Relaxed point defects in SiBeN2 (Pna21)

Each is one defect in a periodic cell, named by the atoms that it adds and removes. Nearby atoms may have rearranged, and its site needn't be the most stable one. Unless it was free, the lattice is the bulk crystal's, which may come from another functional.

One interstitial F atom (Be32FN64Si32, atomic moments summing to 0.7 μB), loosely relaxed in r2SCAN:
129
Lattice="0 5.7412 -9.3459 0 -5.7412 -9.3459 -9.9417 5.7412 0" pbc="T T T"
N -9.591 6.437 -16.977
N -2.108 2.185 -16.948
N -4.557 3.629 -16.917
N -7.034 5.01 -16.925
Si -0.402 -0.713 -16.361
Be -2.9 0.728 -16.362
Be -5.386 2.152 -16.365
Si -7.87 3.585 -16.367
N -0.37 -0.689 -14.617
N -2.908 0.732 -14.588
N -5.392 2.128 -14.591
N -0.426 2.135 -14.597
N -7.839 3.576 -14.619
N -2.88 3.573 -14.609
N -5.347 5.04 -14.594
N -7.853 6.489 -14.607
Be -2.056 -0.707 -14.017
Si -4.552 0.707 -14.035
Si -7.032 2.149 -14.038
Si -2.064 2.149 -14.031
Be -9.524 3.597 -14.033
Be -4.558 3.577 -14.019
Be -7.025 5.03 -14.025
Si -9.502 6.476 -14.034
N -4.587 0.705 -12.278
N -7.071 2.174 -12.29
N -2.092 2.167 -12.283
N -9.531 3.619 -12.273
N -7.023 5.016 -12.265
N -2.063 5.002 -12.254
N -9.539 6.451 -12.287
N -7.052 7.912 -12.274
N -9.522 9.346 -12.251
N -2.064 -0.723 -12.248
N -4.552 3.594 -12.239
N -4.548 6.41 -12.217
Be -0.414 -3.584 -11.694
Si -2.899 -2.142 -11.675
Si -5.397 -0.711 -11.68
Si -0.424 -0.703 -11.699
Be -7.89 0.696 -11.738
Be -2.907 0.727 -11.686
Be -5.394 2.154 -11.697
Be -0.412 2.156 -11.693
Si -7.891 3.61 -11.732
Si -2.904 3.585 -11.693
Si -5.392 5.008 -11.663
Be -7.863 6.469 -11.693
N -0.409 -0.682 -9.952
N -7.92 0.689 -10.007
N -7.882 3.598 -10
N -2.872 3.574 -9.952
N -0.41 5.03 -9.955
N -0.43 -3.601 -9.921
N -2.88 -2.159 -9.93
N -5.374 -0.682 -9.926
N -2.931 0.756 -9.905
N -5.437 2.149 -9.873
N -0.427 2.14 -9.923
N -5.37 5.036 -9.922
N -7.885 6.487 -9.929
N -2.907 6.48 -9.901
N -5.391 7.881 -9.909
N -7.85 9.312 -9.947
Si -7.125 2.134 -9.496
Be -7.053 -0.722 -9.366
Si -9.543 0.707 -9.38
Si -2.062 2.163 -9.35
Be -9.557 3.611 -9.361
Be -7.061 5.032 -9.357
Be -2.066 5.028 -9.354
Si -9.523 6.469 -9.359
Si -7.034 7.895 -9.358
Be -9.529 9.332 -9.361
Si -2.068 -3.582 -9.347
Be -4.563 -2.14 -9.343
Be -2.087 -0.702 -9.35
Si -4.569 0.741 -9.331
Be -4.529 3.604 -9.338
Si -4.551 6.462 -9.343
N -7.646 2.043 -7.848
N -2.09 -0.71 -7.575
N -4.579 0.732 -7.573
N -2.058 2.179 -7.597
N -9.591 3.653 -7.586
N -4.367 3.68 -7.618
N -7.068 5.032 -7.611
N -2.013 5.043 -7.582
N -4.585 6.448 -7.599
N -9.556 6.458 -7.611
N -7.061 7.914 -7.61
N -9.507 9.354 -7.581
Be -0.441 -3.568 -7.024
Si -2.918 -2.139 -7.011
Si -5.397 -0.699 -6.994
Si -0.452 -0.686 -7.016
Be -7.937 0.646 -7.015
Be -2.871 0.722 -6.998
Be -0.394 2.156 -7.019
Si -7.946 3.6 -7.028
Si -2.805 3.637 -7.012
Si -5.39 4.996 -7.035
Be -7.869 6.46 -7.038
Be -4.96 2.203 -6.824
F -6.263 2.985 -6.847
N -0.401 -0.69 -5.27
N -7.903 3.56 -5.252
N -2.836 3.584 -5.261
N -5.36 5.019 -5.276
N -7.877 6.475 -5.252
N -2.882 0.732 -5.224
N -0.409 2.143 -5.246
N -5.28 2.105 -5.091
Be -2.057 -0.721 -4.673
Si -6.997 2.164 -4.676
Si -2.043 2.157 -4.667
Be -9.533 3.59 -4.675
Be -7.05 5.007 -4.695
Si -9.517 6.462 -4.691
Si -4.499 0.677 -4.603
Be -4.517 3.597 -4.632
N -2.09 2.175 -2.921
N -4.536 3.622 -2.876
N -7.028 4.997 -2.922
N -9.56 6.441 -2.949
Si -0.424 -0.722 -2.353
Si -7.878 3.587 -2.351
Be -2.885 0.713 -2.314
Be -5.37 2.149 -2.333

One interstitial F atom (Be80FN160Si80, charge -1), loosely relaxed in r2SCAN:
321
Lattice="-4.9708 0 -14.0189 4.9708 11.4824 -9.3459 4.9708 -11.4824 -9.3459" pbc="T T T"
Si 4.553 -0.72 -30.38
N 4.581 -0.702 -28.628
N 4.549 2.136 -28.601
Si 2.908 -3.591 -28.042
Be 2.901 -0.72 -28.042
Si 5.391 0.718 -28.039
Si 2.908 2.154 -28.044
Be 2.899 5.025 -28.039
N 2.88 -3.572 -26.294
N 5.39 -2.134 -26.257
N 2.909 -0.736 -26.266
N 5.361 0.7 -26.29
N 2.879 2.17 -26.295
N 2.909 5.005 -26.266
Be 2.076 -5.025 -25.704
Be 4.559 -3.589 -25.702
Si 2.067 -2.155 -25.706
Si 4.547 -0.717 -25.702
Be 2.073 0.719 -25.706
Be 4.558 2.151 -25.703
Si 2.064 3.589 -25.707
Be 2.076 6.464 -25.702
N 2.096 -2.169 -23.958
N 4.579 -0.699 -23.954
N 2.095 3.571 -23.958
N 2.094 -7.902 -23.949
N 2.062 -5 -23.932
N 4.552 -3.602 -23.929
N 2.066 0.736 -23.932
N 7.034 0.736 -23.929
N 4.55 2.134 -23.93
N 2.066 6.478 -23.929
Si 0.385 -10.75 -23.393
Be 0.416 -7.89 -23.367
Be 2.897 -6.463 -23.368
Si 0.422 -5.022 -23.37
Si 2.911 -3.589 -23.371
Be 0.415 -2.151 -23.369
Be 5.384 -2.15 -23.367
Be 2.9 -0.718 -23.369
Si 0.425 0.718 -23.371
Si 5.395 0.719 -23.368
Si 2.909 2.152 -23.372
Be 0.415 3.59 -23.369
Be 5.383 3.589 -23.368
Be 2.899 5.023 -23.369
Si 0.425 6.46 -23.37
Be 0.414 9.335 -23.365
N 0.385 -10.781 -21.633
N 0.409 -7.86 -21.587
N 2.902 -6.451 -21.587
N 0.389 -5.036 -21.621
N 2.88 -3.566 -21.624
N 0.425 -2.135 -21.597
N 5.39 -2.135 -21.594
N 2.908 -0.735 -21.598
N 7.872 -0.739 -21.595
N 0.393 0.701 -21.623
N 5.361 0.701 -21.62
N 2.878 2.168 -21.624
N 0.423 3.607 -21.597
N 5.39 3.605 -21.595
N 2.908 4.999 -21.596
N 0.392 6.438 -21.621
N 2.873 7.883 -21.611
N 0.411 9.332 -21.583
Be -0.41 -9.328 -21.035
Si 2.046 -7.855 -21.011
Si -0.435 -6.451 -21.033
Be 2.075 -5.012 -21.033
Be -0.412 -3.59 -21.033
Be 4.56 -3.592 -21.033
Si 2.065 -2.151 -21.036
Si 7.031 -2.153 -21.033
Si -0.421 -0.72 -21.035
Si 4.548 -0.718 -21.033
Be 2.075 0.719 -21.035
Be 7.042 0.719 -21.032
Be -0.412 2.153 -21.032
Be 4.558 2.151 -21.032
Si 2.063 3.586 -21.035
Si -0.423 5.021 -21.034
Si 4.548 5.022 -21.033
Be 2.075 6.447 -21.03
Be -0.42 7.887 -21.031
Si 2.042 9.277 -20.985
N 2.083 -7.89 -19.26
N -0.396 -6.438 -19.283
N 4.579 -6.442 -19.284
N 2.063 -5.003 -19.258
N -0.423 -3.61 -19.264
N 4.552 -3.61 -19.259
N 2.102 -2.172 -19.291
N 7.059 -2.174 -19.285
N -0.386 -0.701 -19.291
N 4.579 -0.702 -19.286
N 2.069 0.736 -19.267
N 7.027 0.738 -19.257
N -0.42 2.137 -19.267
N 4.548 2.135 -19.259
N 2.098 3.569 -19.289
N 7.048 3.58 -19.285
N -0.392 5.042 -19.287
N 4.577 5.042 -19.284
N 2.064 6.467 -19.253
N -0.425 7.871 -19.256
N 2.072 9.279 -19.24
Si 2.904 -9.321 -18.697
Be 0.41 -7.888 -18.688
Be 2.899 -6.455 -18.687
Si 0.423 -5.022 -18.696
Si 5.395 -5.026 -18.696
Si -2.06 -3.588 -18.695
Si 2.912 -3.591 -18.698
Be 0.422 -2.161 -18.709
Be 5.383 -2.154 -18.696
Be -2.07 -0.718 -18.696
Be 2.898 -0.719 -18.696
Be 7.862 -0.722 -18.696
Si 0.427 0.721 -18.706
Si 5.39 0.718 -18.696
Si -2.061 2.155 -18.699
Si 2.908 2.15 -18.697
Si 7.858 2.162 -18.695
Be 0.417 3.594 -18.701
Be 5.378 3.593 -18.695
Be -2.071 5.019 -18.693
Be 2.899 5.019 -18.694
Si 0.423 6.457 -18.695
Si 2.908 7.877 -18.674
Be 0.406 9.323 -18.68
N 2.889 -3.578 -16.951
N 0.441 -2.164 -16.966
N 0.404 0.7 -16.97
N -2.09 2.179 -16.961
N 2.881 2.173 -16.95
N 2.878 -9.312 -16.945
N 0.42 -7.878 -16.915
N 2.91 -6.478 -16.915
N 0.397 -5.047 -16.949
N 5.367 -5.044 -16.947
N -2.092 -3.571 -16.947
N 7.845 -3.574 -16.949
N 5.393 -2.136 -16.922
N -2.048 -0.74 -16.935
N 2.911 -0.74 -16.924
N 7.879 -0.737 -16.92
N 5.363 0.7 -16.949
N 7.842 2.172 -16.947
N 0.438 3.629 -16.947
N 5.391 3.609 -16.92
N -2.062 5.007 -16.922
N 2.913 5.01 -16.923
N 0.394 6.449 -16.947
N 5.365 6.443 -16.945
N 2.883 7.905 -16.929
Be 2.073 -10.763 -16.358
Si 2.063 -7.894 -16.359
Si -0.422 -6.461 -16.358
Si 4.551 -6.461 -16.358
Be 2.078 -5.024 -16.359
Be 7.045 -5.024 -16.359
Be -0.406 -3.593 -16.365
Be 4.563 -3.594 -16.36
Si 2.068 -2.16 -16.366
Si 7.034 -2.153 -16.362
Si -2.9 -2.143 -16.358
Si -0.389 -0.74 -16.395
Si 4.549 -0.718 -16.36
Be -2.925 0.733 -16.386
Be 2.07 0.719 -16.35
Be 7.044 0.719 -16.359
Be -0.391 2.174 -16.366
Be 4.558 2.151 -16.357
Si 2.068 3.593 -16.361
Si 7.031 3.59 -16.358
Si -0.42 5.027 -16.362
Si 4.549 5.025 -16.358
Be 2.074 6.458 -16.352
Be 4.562 7.891 -16.351
Si 2.063 9.328 -16.356
Si -2.903 3.586 -16.347
N -0.26 -0.794 -14.702
N -3.037 0.791 -14.706
N -0.364 2.226 -14.657
N 4.545 -9.344 -14.588
N 2.091 -7.911 -14.61
N -0.391 -6.446 -14.61
N 4.581 -6.443 -14.61
N 2.068 -5.011 -14.585
N 7.037 -5.008 -14.585
N -0.42 -3.621 -14.587
N 4.559 -3.614 -14.586
N -2.88 -2.173 -14.61
N 2.121 -2.187 -14.62
N 7.067 -2.172 -14.613
N 4.587 -0.703 -14.613
N 2.07 0.739 -14.582
N 7.038 0.735 -14.585
N 4.555 2.135 -14.584
N 2.115 3.584 -14.616
N 7.065 3.574 -14.611
N 4.584 5.044 -14.61
N -0.39 5.057 -14.616
N 2.066 6.479 -14.581
N 4.551 7.877 -14.579
N 2.093 9.311 -14.608
Be 0.422 3.599 -14.052
Si 2.906 -9.329 -14.023
Be 5.385 -7.894 -14.019
Be 2.899 -6.463 -14.022
Si 0.426 -5.028 -14.023
Si 5.399 -5.028 -14.022
Si -2.06 -3.585 -14.017
Si 2.919 -3.597 -14.022
Be 0.439 -2.167 -14.043
Be 5.387 -2.154 -14.023
Be -2.072 -0.695 -14.034
Be 2.895 -0.715 -14.025
Si 0.397 0.718 -14.017
Si 5.395 0.718 -14.026
Si -2.044 2.128 -14.023
Si 2.907 2.15 -14.023
Be 5.384 3.589 -14.022
Be 2.903 5.023 -14.02
Si 0.424 6.463 -14.021
Si 5.396 6.461 -14.02
Si 2.911 7.894 -14.02
Be 2.896 10.762 -14.022
F -1.298 0.644 -13.446
N 2.869 -9.311 -12.276
N 0.396 -5.047 -12.275
N 5.366 -5.044 -12.275
N 2.885 -3.578 -12.274
N 5.368 0.699 -12.276
N 2.894 2.176 -12.273
N 0.395 6.444 -12.273
N 5.367 6.443 -12.272
N 2.879 7.913 -12.272
N 5.396 -7.875 -12.247
N 2.908 -6.479 -12.248
N 0.428 -2.151 -12.241
N 5.401 -2.139 -12.249
N 2.925 -0.749 -12.247
N 0.507 0.675 -12.205
N -2.13 2.243 -12.231
N 0.427 3.611 -12.248
N 5.396 3.609 -12.248
N 2.911 5.007 -12.246
N 5.396 9.35 -12.246
N -2.088 -0.823 -12.121
Be 4.551 -9.327 -11.687
Si 2.059 -7.892 -11.688
Si 4.55 -6.462 -11.685
Be 2.076 -5.023 -11.686
Be -0.412 -3.594 -11.684
Be 4.562 -3.593 -11.686
Si 2.069 -2.156 -11.689
Si -0.409 -0.733 -11.654
Si 4.557 -0.723 -11.688
Be -2.906 0.719 -11.659
Be 2.097 0.709 -11.662
Be -0.403 2.154 -11.663
Be 4.56 2.153 -11.687
Si 2.066 3.585 -11.689
Si -0.423 5.022 -11.69
Si 4.551 5.024 -11.687
Be 2.075 6.459 -11.686
Be 4.562 7.896 -11.684
Si 4.544 10.766 -11.689
N 4.513 -9.327 -9.912
N 4.573 -6.436 -9.938
N 2.063 -5.002 -9.911
N -0.425 -3.609 -9.903
N 4.55 -3.604 -9.912
N 2.097 -2.171 -9.936
N -0.383 -0.71 -9.904
N 4.584 -0.702 -9.939
N -2.911 0.74 -9.893
N 2.08 0.733 -9.885
N -0.42 2.135 -9.896
N 4.554 2.135 -9.91
N 2.095 3.57 -9.936
N 4.581 5.04 -9.938
N 2.064 6.475 -9.912
N 4.548 7.874 -9.911
N 4.552 10.778 -9.94
Be 2.894 -6.457 -9.35
Be 2.899 5.02 -9.35
Si 2.908 7.892 -9.351
Si 0.423 -5.023 -9.348
Si 2.91 -3.587 -9.349
Be 0.416 -2.155 -9.338
Be -2.076 -0.732 -9.345
Be 2.903 -0.721 -9.344
Si 0.431 0.716 -9.343
Si 2.914 2.154 -9.346
Be 0.414 3.589 -9.348
N 2.897 -6.472 -7.574
N 2.879 -3.571 -7.601
N 0.425 -2.138 -7.567
N -2.065 -0.738 -7.567
N 2.909 -0.738 -7.572
N 0.393 0.701 -7.593
N 2.881 2.174 -7.598
N 0.424 3.606 -7.575
N 2.908 5.005 -7.577
Be 2.071 -5.019 -7.011
Si 2.066 -2.153 -7.011
Si -0.422 -0.721 -7.013
Be 2.074 0.72 -7.01
Be -0.413 2.153 -7.012
Si 2.064 3.59 -7.012
N 2.095 -2.171 -5.264
N -0.396 -0.705 -5.267
N 2.092 3.574 -5.267
N 2.064 -5.004 -5.237
N 2.062 0.738 -5.24
Be 0.415 -2.15 -4.673
Si 0.415 0.718 -4.688
N 0.364 0.702 -2.954

One interstitial F atom (Be80FN160Si80, charge +1), relaxed in r2SCAN:
321
Lattice="-4.9708 0 -14.0189 4.9708 11.4824 -9.3459 4.9708 -11.4824 -9.3459" pbc="T T T"
Si 4.556 -0.706 -30.371
N 4.589 -0.695 -28.622
N 4.541 2.139 -28.597
Si 2.905 -3.587 -28.037
Be 2.893 -0.716 -28.035
Si 5.37 0.732 -28
Si 2.9 2.157 -28.037
Be 2.896 5.019 -28.041
N 2.878 -3.568 -26.29
N 2.905 -0.735 -26.262
N 5.351 0.704 -26.263
N 2.874 2.172 -26.289
N 2.905 5.003 -26.266
N 5.387 -2.133 -26.247
Be 2.074 -5.018 -25.703
Be 4.555 -3.592 -25.694
Si 2.061 -2.151 -25.702
Si 4.539 -0.717 -25.684
Be 2.072 0.722 -25.701
Be 4.552 2.158 -25.689
Si 2.059 3.589 -25.702
Be 2.072 6.448 -25.713
N 2.092 -7.884 -23.96
N 2.094 -2.168 -23.954
N 2.092 3.575 -23.955
N 2.064 -5 -23.93
N 4.55 -3.608 -23.925
N 4.576 -0.699 -23.941
N 2.064 0.739 -23.929
N 7.033 0.74 -23.921
N 4.548 2.14 -23.922
N 2.063 6.482 -23.933
Si 0.414 -10.743 -23.399
Be 0.406 -7.88 -23.369
Be 2.898 -6.449 -23.369
Si 0.425 -5.022 -23.369
Si 2.909 -3.587 -23.367
Be 0.415 -2.151 -23.369
Be 5.38 -2.152 -23.356
Be 2.896 -0.717 -23.362
Si 0.424 0.721 -23.371
Si 5.391 0.723 -23.36
Si 2.907 2.156 -23.367
Be 0.414 3.593 -23.368
Be 5.38 3.594 -23.362
Be 2.897 5.023 -23.367
Si 0.422 6.46 -23.373
Be 0.417 9.335 -23.395
N 0.417 -10.779 -21.626
N 0.419 -7.872 -21.591
N 2.909 -6.476 -21.594
N 0.394 -5.041 -21.621
N 2.879 -3.571 -21.62
N 0.425 -2.134 -21.596
N 5.392 -2.135 -21.588
N 2.909 -0.734 -21.594
N 7.874 -0.736 -21.592
N 0.393 0.702 -21.624
N 5.363 0.704 -21.614
N 2.878 2.172 -21.62
N 0.423 3.61 -21.596
N 5.39 3.611 -21.591
N 2.906 5.006 -21.592
N 0.394 6.445 -21.62
N 2.879 7.914 -21.63
N 0.435 9.354 -21.594
Be -0.421 -9.32 -21.031
Si 2.059 -7.882 -21.031
Si -0.426 -6.455 -21.031
Be 2.074 -5.019 -21.031
Be -0.405 -3.591 -21.038
Be 4.56 -3.591 -21.029
Si 2.067 -2.152 -21.037
Si 7.032 -2.153 -21.03
Si -0.419 -0.718 -21.04
Si 4.549 -0.717 -21.03
Be 2.079 0.72 -21.037
Be 7.042 0.723 -21.028
Be -0.41 2.156 -21.041
Be 4.558 2.153 -21.028
Si 2.062 3.587 -21.031
Si -0.423 5.023 -21.033
Si 4.548 5.023 -21.029
Be 2.072 6.435 -21.034
Be -0.432 7.879 -21.03
Si 1.994 9.195 -20.92
N 2.094 -7.902 -19.28
N -0.393 -6.441 -19.282
N 4.581 -6.442 -19.281
N 2.067 -5.004 -19.257
N -0.414 -3.611 -19.271
N 4.553 -3.606 -19.256
N 2.099 -2.17 -19.29
N 7.068 -2.167 -19.281
N -0.39 -0.698 -19.291
N 4.58 -0.701 -19.282
N 2.072 0.738 -19.268
N 7.035 0.737 -19.253
N -0.418 2.142 -19.275
N 4.551 2.136 -19.254
N 2.094 3.571 -19.283
N 7.057 3.577 -19.281
N -0.391 5.043 -19.285
N 4.576 5.042 -19.281
N 2.065 6.473 -19.253
N -0.423 7.877 -19.252
N 2.082 9.276 -19.208
Si 2.91 -9.302 -18.659
Be 0.409 -7.887 -18.689
Be 2.9 -6.452 -18.692
Si 0.428 -5.025 -18.698
Si 5.396 -5.022 -18.695
Si -2.054 -3.603 -18.721
Si 2.913 -3.589 -18.699
Be 0.426 -2.161 -18.72
Be 5.386 -2.15 -18.694
Be -2.07 -0.715 -18.717
Be 2.902 -0.719 -18.7
Be 7.871 -0.716 -18.697
Si 0.431 0.729 -18.725
Si 5.393 0.718 -18.694
Si -2.058 2.168 -18.717
Si 2.911 2.153 -18.697
Si 7.868 2.159 -18.694
Be 0.414 3.593 -18.697
Be 5.381 3.59 -18.692
Be -2.073 5.028 -18.697
Be 2.898 5.013 -18.691
Si 0.421 6.457 -18.69
Be 0.387 9.328 -18.651
Si 2.921 7.861 -18.648
N -2.082 -3.595 -16.976
N 0.443 -2.155 -16.956
N 0.402 0.712 -16.981
N -2.086 2.193 -16.976
N 2.883 -9.298 -16.921
N 0.421 -7.873 -16.915
N 2.907 -6.471 -16.917
N 0.394 -5.041 -16.948
N 5.368 -5.038 -16.946
N 2.888 -3.574 -16.95
N 7.854 -3.568 -16.946
N 5.399 -2.132 -16.919
N -2.056 -0.749 -16.909
N 2.911 -0.736 -16.923
N 7.891 -0.733 -16.919
N 5.366 0.701 -16.945
N 2.878 2.169 -16.948
N 7.849 2.172 -16.945
N 0.421 3.606 -16.921
N 5.392 3.605 -16.919
N -2.061 5.015 -16.924
N 2.906 5.002 -16.917
N 0.394 6.443 -16.943
N 5.363 6.438 -16.945
N 2.883 7.902 -16.915
Si -0.425 -6.458 -16.358
Si 4.549 -6.453 -16.358
Be 2.075 -5.021 -16.36
Be 7.044 -5.02 -16.358
Be -0.404 -3.597 -16.372
Be 4.566 -3.589 -16.359
Si -2.924 -2.199 -16.433
Si 2.077 -2.158 -16.368
Si 7.038 -2.148 -16.357
Si -0.373 -0.728 -16.441
Si 4.552 -0.717 -16.359
Be 2.08 0.721 -16.367
Be 7.044 0.723 -16.355
Be -2.938 0.785 -16.45
Be -0.414 2.154 -16.375
Be 4.558 2.151 -16.357
Si -2.908 3.603 -16.368
Si 2.061 3.586 -16.358
Si 7.031 3.59 -16.357
Si -0.423 5.024 -16.358
Si 4.547 5.018 -16.356
Be 2.07 -10.756 -16.338
Si 2.06 -7.881 -16.345
Be 2.072 6.451 -16.341
Be 4.565 7.884 -16.339
Si 2.059 9.325 -16.34
N -2.966 0.839 -14.758
N -2.887 -2.192 -14.692
N -0.366 -0.711 -14.701
N 4.546 -9.337 -14.585
N 2.089 -7.903 -14.6
N -0.396 -6.436 -14.609
N 4.577 -6.437 -14.609
N 2.061 -5.002 -14.584
N 7.035 -5.002 -14.585
N -0.421 -3.601 -14.585
N 4.551 -3.604 -14.584
N 2.091 -2.172 -14.616
N 7.067 -2.166 -14.609
Be -2.079 -0.695 -14.649
N 4.576 -0.701 -14.61
N 2.054 0.732 -14.583
N 7.032 0.737 -14.581
N -0.433 2.124 -14.584
N 4.543 2.132 -14.582
N 2.086 3.566 -14.609
N 7.058 3.573 -14.609
N -0.392 5.038 -14.609
N 4.574 5.037 -14.609
N 2.062 6.472 -14.577
N 4.549 7.871 -14.58
N 2.091 9.31 -14.598
Si 2.905 -9.323 -14.018
Be 5.382 -7.886 -14.023
Be 2.897 -6.456 -14.017
Si 0.423 -5.022 -14.022
Si 5.394 -5.021 -14.022
Si -2.065 -3.581 -14.045
Si 2.911 -3.59 -14.028
Be 0.414 -2.153 -14.05
Be 5.384 -2.149 -14.021
Be 2.898 -0.722 -14.026
Si 0.409 0.704 -14.043
Si 5.39 0.718 -14.022
Si 2.902 2.149 -14.023
Si -2.08 2.173 -14.049
Be 0.409 3.587 -14.02
Be 5.378 3.588 -14.02
Be 2.894 5.018 -14.019
Si 0.421 6.456 -14.019
Si 5.393 6.453 -14.024
Si 2.907 7.889 -14.017
Be 2.893 10.765 -14.017
F -2.265 -0.325 -13.115
N 2.874 -9.307 -12.272
N 0.389 -5.037 -12.272
N 5.365 -5.038 -12.274
N 2.885 -3.578 -12.278
N 0.36 0.676 -12.281
N 5.361 0.702 -12.274
N -2.119 2.159 -12.276
N 2.868 2.163 -12.274
N 0.393 6.438 -12.271
N 5.363 6.439 -12.276
N 2.876 7.909 -12.27
N 5.378 9.345 -12.275
N 5.391 -7.871 -12.249
N 2.906 -6.473 -12.245
N 0.432 -2.14 -12.24
N 5.392 -2.133 -12.246
N 2.907 -0.738 -12.245
N 0.414 3.597 -12.243
N 5.389 3.605 -12.246
N 2.904 5 -12.246
Be 4.549 -9.322 -11.693
Si 2.06 -7.889 -11.684
Si 4.547 -6.455 -11.686
Be 2.075 -5.025 -11.684
Be -0.406 -3.601 -11.674
Be 4.567 -3.592 -11.686
Si 2.087 -2.166 -11.685
N -2.049 -0.788 -11.74
Si 4.552 -0.716 -11.685
Be 2.085 0.722 -11.683
Be -0.428 2.149 -11.682
Be 4.558 2.151 -11.686
Si 2.058 3.586 -11.685
Si -0.423 5.022 -11.684
Si 4.545 5.021 -11.687
Be 2.072 6.458 -11.683
Be 4.55 7.886 -11.691
Si 4.545 10.768 -11.703
Si -0.29 -0.739 -11.565
Be -2.971 0.831 -11.526
N 4.533 -9.333 -9.912
N 4.576 -6.437 -9.937
N 2.066 -5.004 -9.911
N -0.421 -3.608 -9.9
N 4.552 -3.606 -9.912
N 2.099 -2.175 -9.936
N -0.35 -0.709 -9.853
N 4.578 -0.698 -9.938
N 2.065 0.742 -9.908
N -0.428 2.128 -9.903
N 4.551 2.137 -9.913
N 2.091 3.572 -9.937
N 4.578 5.043 -9.938
N 2.066 6.479 -9.91
N 4.552 7.881 -9.912
N 4.589 10.787 -9.949
N -2.928 0.774 -9.83
Si 2.915 2.16 -9.35
Be 2.898 5.026 -9.35
Si 2.909 7.896 -9.351
Be 2.897 -6.46 -9.347
Si 0.429 -5.03 -9.345
Si 2.916 -3.593 -9.347
Be 0.435 -2.172 -9.305
Be -2.084 -0.707 -9.287
Be 2.903 -0.719 -9.347
Si 0.44 0.741 -9.307
Be 0.414 3.597 -9.347
N 2.906 -6.477 -7.574
N 2.881 -3.573 -7.601
N 0.427 -2.141 -7.558
N -2.065 -0.738 -7.556
N 2.908 -0.736 -7.575
N 0.396 0.71 -7.573
N 2.878 2.174 -7.604
N 0.421 3.612 -7.576
N 2.91 5.01 -7.578
Be 2.072 -5.027 -7.015
Si 2.07 -2.154 -7.011
Si -0.42 -0.72 -7.006
Be 2.082 0.723 -7.006
Be -0.412 2.167 -6.995
Si 2.062 3.596 -7.02
N 2.101 -2.172 -5.264
N -0.395 -0.702 -5.267
N 2.091 3.58 -5.274
N 2.061 -5.012 -5.248
N 2.067 0.74 -5.238
Be 0.404 -2.155 -4.691
Si 0.415 0.724 -4.698
N 0.374 0.705 -2.959
